Relaxed structures: R-3m LiCoO2(10-14) on Fd-3m C(100)

2 cells of LiCoO2(10-14) on 5 of C(100), with [1-210] along [01-3]; the film is strained by +0.4% and −0.2% in the plane and +0.2% along its normal. The learned potential PET-MAD placed the film on the substrate, for up to three pairs of terminations. DFT then relaxed up to 6 Å on each side of the interface, with the rest of the substrate held and the rest of the film rigid, and the same atoms of each slab alone.

The interface (80 C, 18 Co, 10 H, 18 Li and 36 O atoms), relaxed in r2SCAN+rVV10:
162
Lattice="2.5165 5.0329 0 -5.0329 2.5165 0 0 0 46.08" pbc="T T F"
H -0.246 1.26 6.914
H -2.762 3.776 6.914
H -0.246 3.776 6.914
H -2.762 6.292 6.914
H -0.246 6.293 6.914
H -1.362 1.256 7.679
H -3.878 3.772 7.679
H -1.362 3.772 7.679
H 1.154 3.772 7.679
H -1.362 6.288 7.679
C -2.368 1.259 7.931
C 0.148 1.259 7.931
C -2.368 3.776 7.931
C 0.148 3.776 7.931
C -2.368 6.292 7.931
C -2.522 2.517 8.766
C -0.005 2.517 8.766
C -2.522 5.034 8.766
C -0.005 5.033 8.766
C 2.511 5.034 8.766
C -3.776 2.517 9.665
C -1.26 2.517 9.665
C 1.256 2.517 9.665
C -1.26 5.033 9.665
C 1.256 5.033 9.665
C -1.258 1.258 10.548
C -3.774 3.774 10.548
C -1.258 3.775 10.548
C 1.259 3.775 10.548
C -1.258 6.291 10.548
C -2.517 1.258 11.436
C 0 1.258 11.436
C -2.517 3.774 11.436
C 0 3.774 11.436
C -2.517 6.291 11.436
C 0 0 12.322
C -2.517 2.517 12.322
C 0 2.517 12.322
C -2.517 5.033 12.322
C 0 5.033 12.322
C -3.775 2.517 13.212
C -1.258 2.517 13.212
C 1.258 2.517 13.212
C -1.258 5.033 13.212
C 1.258 5.033 13.212
C -1.258 1.258 14.101
C -3.775 3.775 14.101
C -1.258 3.775 14.101
C 1.258 3.775 14.101
C -1.258 6.291 14.101
C -2.516 1.258 14.991
C 0 1.258 14.991
C -2.517 3.775 14.991
C 0 3.775 14.991
C -2.517 6.291 14.991
C 0 0 15.881
C -2.517 2.517 15.881
C 0 2.517 15.881
C -2.517 5.033 15.881
C 0 5.033 15.881
C -3.775 2.517 16.771
C -1.258 2.517 16.771
C 1.258 2.517 16.771
C -1.258 5.033 16.771
C 1.258 5.033 16.771
C -1.262 1.263 17.652
C -3.77 3.767 17.666
C -1.263 3.779 17.664
C 1.263 3.771 17.654
C -1.257 6.293 17.663
C -0.002 1.235 18.527
C 0.003 3.786 18.521
C -2.513 1.29 18.551
C -2.519 3.779 18.591
C -2.516 6.27 18.562
C -0.007 2.5 19.363
C 0.002 5.09 19.394
C -2.524 7.498 19.433
C -2.512 2.54 19.503
C -2.517 5.021 19.506
C -1.185 2.516 20.339
C 1.252 5.032 20.322
C -1.192 5.056 20.342
C -3.83 2.506 20.385
C 1.184 2.502 20.357
C 0.786 3.78 21.015
C -0.814 3.806 21.14
C -0.986 1.251 21.161
C -4.135 3.752 21.229
C -1.219 6.273 21.273
O -2.17 6.095 22.289
Co -2.278 1.563 22.531
O -3.504 3.702 22.487
Co -1.486 4.19 22.886
Li -0.134 0.411 23.238
O 0.231 4.913 23.225
Li 0.99 2.996 23.267
O -0.887 2.512 23.36
O -1.584 4.349 25.013
O -2.815 1.815 25.073
Co 0.228 5.018 25.105
O -0.475 0.641 25.216
Co -1.029 2.497 25.161
O 0.794 3.165 25.234
Li -3.443 3.673 25.279
Li -2.151 6.217 25.315
O 0.318 4.965 27.038
Co -0.412 0.611 27.142
Li -2.894 1.857 27.138
O -0.938 2.449 27.083
Co 0.848 3.131 27.143
O -3.657 3.809 27.236
Li -1.643 4.371 27.151
O -2.397 6.323 27.237
O -0.333 0.572 29.055
Li -1.06 2.51 29.134
O 0.925 3.089 29.055
Co -3.575 3.768 29.135
Li 0.199 5.026 29.134
Co -2.317 6.284 29.135
O -3.044 1.931 29.215
O -1.786 4.447 29.215
O -3.494 3.725 31.047
O -2.236 6.242 31.047
Li -0.446 0.63 31.127
Co -2.962 1.888 31.127
Li 0.812 3.147 31.127
Co -1.704 4.405 31.127
O -1.172 2.568 31.207
O 0.086 5.084 31.207
O -2.881 1.846 33.039
O -1.622 4.362 33.039
Co -1.09 2.525 33.119
Li -3.607 3.784 33.119
Co 0.168 5.042 33.119
Li -2.349 6.3 33.119
O -0.558 0.688 33.199
O 0.7 3.205 33.199
O -1.009 2.483 35.031
O 0.249 4.999 35.031
Co -0.476 0.645 35.111
Li -2.993 1.904 35.111
Co 0.782 3.162 35.111
Li -1.735 4.42 35.111
O -3.719 3.841 35.191
O -2.461 6.358 35.191
O -0.394 0.605 37.019
O 0.864 3.122 37.019
Li -1.092 2.524 37.146
Co -3.65 3.805 37.116
Li 0.166 5.041 37.146
Co -2.392 6.322 37.116
O -3.136 1.975 37.223
O -1.878 4.491 37.223
Co -3.013 1.912 39.049
O -3.565 3.763 39.034
Co -1.755 4.429 39.049
O -2.307 6.28 39.034
Li -0.571 0.694 39.155
O -1.277 2.618 39.154
Li 0.688 3.21 39.155
O -0.019 5.135 39.154

The strained slab of R-3m LiCoO2(10-14) alone (18 Co, 18 Li and 36 O atoms), relaxed in r2SCAN+rVV10:
72
Lattice="2.5165 5.0329 0 -5.0329 2.5165 0 0 0 30.24" pbc="T T F"
Li -0.36 0.59 7.127
Li 0.898 3.106 7.127
O -3.431 3.696 7.102
O -2.173 6.213 7.102
Co -2.96 1.888 7.208
O -1.15 2.556 7.232
Co -1.702 4.405 7.208
O 0.108 5.072 7.232
O -2.831 1.823 9.042
O -1.573 4.34 9.042
Co -1.058 2.51 9.138
Li -3.606 3.784 9.107
Co 0.2 5.026 9.138
Li -2.348 6.301 9.107
O -0.536 0.676 9.232
O 0.722 3.192 9.232
Co -0.45 0.633 11.136
O -0.979 2.47 11.059
Co 0.808 3.149 11.136
O 0.279 4.987 11.059
Li -2.963 1.89 11.159
O -3.694 3.828 11.215
Li -1.705 4.406 11.159
O -2.436 6.344 11.215
O -0.37 0.591 13.046
O 0.888 3.108 13.046
Li -1.096 2.529 13.126
Co -3.612 3.787 13.126
Li 0.162 5.045 13.126
Co -2.354 6.303 13.126
O -3.081 1.95 13.206
O -1.822 4.466 13.206
O -3.531 3.745 15.039
O -2.273 6.261 15.039
Li -0.483 0.649 15.118
Co -2.998 1.907 15.118
Li 0.775 3.166 15.118
Co -1.74 4.424 15.118
O -1.209 2.587 15.198
O 0.049 5.103 15.198
O -2.917 1.865 17.031
O -1.659 4.381 17.031
Co -1.127 2.544 17.111
Li -3.644 3.803 17.11
Co 0.131 5.061 17.111
Li -2.386 6.319 17.11
O -0.595 0.707 17.19
O 0.663 3.224 17.19
O -1.046 2.502 19.023
O 0.213 5.018 19.023
Co -0.513 0.664 19.102
Li -3.03 1.923 19.102
Co 0.745 3.181 19.102
Li -1.772 4.44 19.102
O -3.756 3.861 19.182
O -2.498 6.377 19.182
O -0.431 0.625 21.01
O 0.827 3.141 21.01
Li -1.129 2.543 21.138
Co -3.687 3.824 21.107
Li 0.13 5.06 21.138
Co -2.429 6.341 21.107
O -3.173 1.994 21.215
O -1.915 4.51 21.215
Co -3.05 1.932 23.04
O -3.602 3.783 23.025
Co -1.792 4.448 23.04
O -2.343 6.299 23.025
Li -0.607 0.713 23.147
O -1.314 2.637 23.145
Li 0.651 3.229 23.147
O -0.056 5.154 23.145
